Ba3NF3 (Pm-3m)

Ba3NF3 was modelled from Ca3NF3 (Pm-3m; itself a constructed crystal) by replacing Ca by Ba.

Method
VASP relaxed the cell in r2SCAN, with PBE PAW potentials (N, F, Ba_sv_GW), a 520 eV cutoff, Gaussian smearing of 0.02 eV. That geometry also served for the hybrid HSE06 (Quantum ESPRESSO). A copy was also relaxed with PBEsol (VASP) and the machine-learned potential PET-MAD-S 1.6.

Computing times, on virtual CPUs of a shared Intel Xeon server
Method | k-points | One run
r2SCAN (VASP) | 5×5×5 | not given
PBEsol (VASP) | 5×5×5 | not given
r2SCAN+D3(BJ) (VASP) | 5×5×5 | not given
TASK (VASP) | 5×5×5 | not given
HSE06 (Quantum ESPRESSO) | 3×3×3 | 3 min on 8 CPUs
TPSSh (VASP) | 3×3×3 | not given
PET-MAD-S 1.6 | n/a | under 1 s on 1 CPU
One run is the wall time to compute the 7-atom cell from scratch, at fixed geometry with those k-points, plus any analysis of its bands, orbitals and charges, which differs between methods.

Structure
data_Ba3NF3
_symmetry_space_group_name_H-M 'Pm-3m'
_symmetry_Int_Tables_number 221
_cell_length_a 5.513
_cell_length_b 5.513
_cell_length_c 5.513
_cell_angle_alpha 90
_cell_angle_beta 90
_cell_angle_gamma 90
loop_
_atom_site_label
_atom_site_fract_x
_atom_site_fract_y
_atom_site_fract_z
N1 0.5 0.5 0.5
F1 0 0 0.5
Ba1 0 0.5 0.5

Ba has 4 F at 2.76 and 2 N at 2.76 Å.

Properties
Property | r2SCAN | HSE06 | PBEsol | PET-MAD-S 1.6
Band gap (eV) | 0.94 | 1.55 | 0.62 | n/a
Formation energy (eV/atom) | −2.818 | n/a | −2.614 | −2.842
Volume per atom (Å³) | 23.94 | n/a | 23.25 | 24.01
Bulk modulus (GPa) | n/a | n/a | 54 | 52
Harmonic-mean electron mass (m_e) | 0.506 | n/a | 0.461 | n/a
Harmonic-mean hole mass (m_e) | 0.48 | n/a | 0.43 | n/a

In r2SCAN the gap is direct; the valence edge is mainly N p; the conduction edge is mainly Ba d.

Stability
At 0 K, r2SCAN finds it unstable, with imaginary vibration at the zone centre (down to 158i cm⁻¹).